Relaxed crystal structures

NaBaHTe (P-6m2), relaxed in r2SCAN+rVV10:
{"group": "P-6m2", "cell": {"a": 4.979, "c": 4.833}, "sites": [["Na", "1a", 0, 0, 0], ["Ba", "1d", "1/3", "2/3", 0.5], ["H", "1b", 0, 0, 0.5], ["Te", "1e", "2/3", "1/3", 0]]}

CsBaSrPt (P3m1), relaxed in r2SCAN+rVV10:
{"group": "P3m1", "cell": {"a": 4.56, "c": 11.773}, "sites": [["Ba", "1a", 0, 0, 0], ["Pt", "1b", "1/3", "2/3", 0.1391], ["Sr", "1c", "2/3", "1/3", 0.2686], ["Cs", "1b", "1/3", "2/3", 0.6223]]}

KRaBaPt (P3m1), relaxed in r2SCAN+rVV10:
{"group": "P3m1", "cell": {"a": 4.624, "c": 11.402}, "sites": [["Ba", "1a", 0, 0, 0], ["Pt", "1b", "1/3", "2/3", 0.1412], ["Ra", "1c", "2/3", "1/3", 0.2946], ["K", "1b", "1/3", "2/3", 0.6493]]}

RbRaBaPt (P3m1), relaxed in r2SCAN+rVV10:
{"group": "P3m1", "cell": {"a": 4.655, "c": 11.73}, "sites": [["Ba", "1a", 0, 0, 0], ["Pt", "1b", "1/3", "2/3", 0.1361], ["Ra", "1c", "2/3", "1/3", 0.2841], ["Rb", "1b", "1/3", "2/3", 0.6435]]}

KRaBaPt (P3m1), relaxed in r2SCAN:
{"group": "P3m1", "cell": {"a": 4.666, "c": 11.565}, "sites": [["Ba", "1a", 0, 0, 0], ["Pt", "1b", "1/3", "2/3", 0.1389], ["Ra", "1c", "2/3", "1/3", 0.2902], ["K", "1b", "1/3", "2/3", 0.6471]]}
